Relaxed surfaces of AgIrTe4 (P2/m)

Miller indices refer to the conventional cell with roughly a = 5.3 Å, b = 4.1 Å, c = 7.6 Å, beta = 90.8°. A slab's termination, or an adsorbate's site, needn't be the most stable one. Unless it was free, the lattice is the bulk crystal's, which may come from another functional.

A (100) slab with OH added as an adsorbate (Ag4HIr4OTe16), relaxed in r2SCAN with the first 12 atoms held:
26
Lattice="-8.1539 0 0 -4.077 -7.5369 0 0 0 22.7149" pbc="T T F"
Te -8.154 -4.181 5.85
Te -4.077 -4.181 5.85
Te -6.115 -1.312 6.066
Te -2.038 -1.312 6.066
Ag -8.154 -7.29 7.071
Ag -4.077 -7.29 7.071
Ir -6.115 -3.552 7.505
Ir -2.038 -3.552 7.505
Te -10.192 -6.008 8.374
Te -6.115 -6.008 8.374
Te -8.154 -2.764 9.019
Te -4.077 -2.764 9.019
Te -4.082 -4.596 11.226
Te -8.156 -4.547 11.24
Te -6.143 -1.296 11.694
Te -2.033 -1.289 11.694
Ir -2.071 -3.708 12.747
Ag -8.165 -7.413 12.779
Ir -6.096 -3.717 12.756
Ag -8.161 -0.024 13.046
Te -6.17 -6.052 14.036
Te -10.154 -6.04 14.032
Te -4.088 -2.88 14.245
Te -8.164 -3.018 14.364
O -4.188 -4.179 15.763
H -3.551 -3.913 16.439

A (100) slab with OH added as an adsorbate (Ag4HIr4OTe16), relaxed in r2SCAN with the first 12 atoms held:
26
Lattice="-8.1539 0 0 -4.077 -7.5369 0 0 0 22.7149" pbc="T T F"
Te -8.154 -4.181 5.85
Te -4.077 -4.181 5.85
Te -6.115 -1.312 6.066
Te -2.038 -1.312 6.066
Ag -8.154 -7.29 7.071
Ag -4.077 -7.29 7.071
Ir -6.115 -3.552 7.505
Ir -2.038 -3.552 7.505
Te -10.192 -6.008 8.374
Te -6.115 -6.008 8.374
Te -8.154 -2.764 9.019
Te -4.077 -2.764 9.019
Te -8.145 -4.553 11.234
Te -4.083 -4.6 11.224
Te -6.138 -1.3 11.702
Te -2.025 -1.33 11.7
Ag -8.159 -7.448 12.816
Ir -6.095 -3.71 12.75
Ir -2.06 -3.748 12.752
Ag -0.021 -0.037 13.04
Te -10.167 -6.071 14.042
Te -6.18 -6.042 14.046
Te -4.07 -2.876 14.255
Te -8.158 -3.082 14.376
H -4.399 -4.807 15.8
O -4.055 -3.914 15.942

A (100) slab with O2H added as an adsorbate (Ag4HIr4O2Te16), relaxed in r2SCAN with the first 12 atoms held:
27
Lattice="-8.1539 0 0 -4.077 -7.5369 0 0 0 22.7149" pbc="T T F"
Te -8.154 -4.181 5.85
Te -4.077 -4.181 5.85
Te -6.115 -1.312 6.066
Te -2.038 -1.312 6.066
Ag -8.154 -7.29 7.071
Ag -4.077 -7.29 7.071
Ir -6.115 -3.552 7.505
Ir -2.038 -3.552 7.505
Te -10.192 -6.008 8.374
Te -6.115 -6.008 8.374
Te -8.154 -2.764 9.019
Te -4.077 -2.764 9.019
Te -4.082 -4.596 11.228
Te -8.172 -4.547 11.24
Te -6.155 -1.316 11.698
Te -2.038 -1.272 11.698
Ir -2.077 -3.688 12.747
Ag -8.178 -7.421 12.798
Ir -6.11 -3.741 12.761
Ag -8.151 -0.021 13.047
Te -6.161 -6.074 14.044
Te -10.151 -6.02 14.04
Te -4.105 -2.867 14.229
Te -8.17 -3.055 14.378
O -4.228 -4.195 15.763
H -2.535 -4.515 16.541
O -3.212 -3.843 16.729

A (100) slab with O2H added as an adsorbate (Ag4HIr4O2Te16), relaxed in r2SCAN with the first 12 atoms held:
27
Lattice="-8.1539 0 0 -4.077 -7.5369 0 0 0 22.7149" pbc="T T F"
Te -8.154 -4.181 5.85
Te -4.077 -4.181 5.85
Te -6.115 -1.312 6.066
Te -2.038 -1.312 6.066
Ag -8.154 -7.29 7.071
Ag -4.077 -7.29 7.071
Ir -6.115 -3.552 7.505
Ir -2.038 -3.552 7.505
Te -10.192 -6.008 8.374
Te -6.115 -6.008 8.374
Te -8.154 -2.764 9.019
Te -4.077 -2.764 9.019
Te -4.059 -4.577 11.244
Te -8.111 -4.528 11.255
Te -1.962 -1.321 11.679
Te -6.106 -1.246 11.66
Ag -8.097 -7.403 12.749
Ir -10.172 -3.739 12.79
Ir -6.059 -3.646 12.759
Ag -4.09 -7.522 13.006
Te -10.14 -6.104 13.998
Te -6.171 -5.974 14.057
Te -4.027 -2.752 14.19
Te -8.113 -3.104 14.418
O -4.096 -3.505 16.076
O -3.799 -4.917 16.184
H -2.977 -4.881 16.697
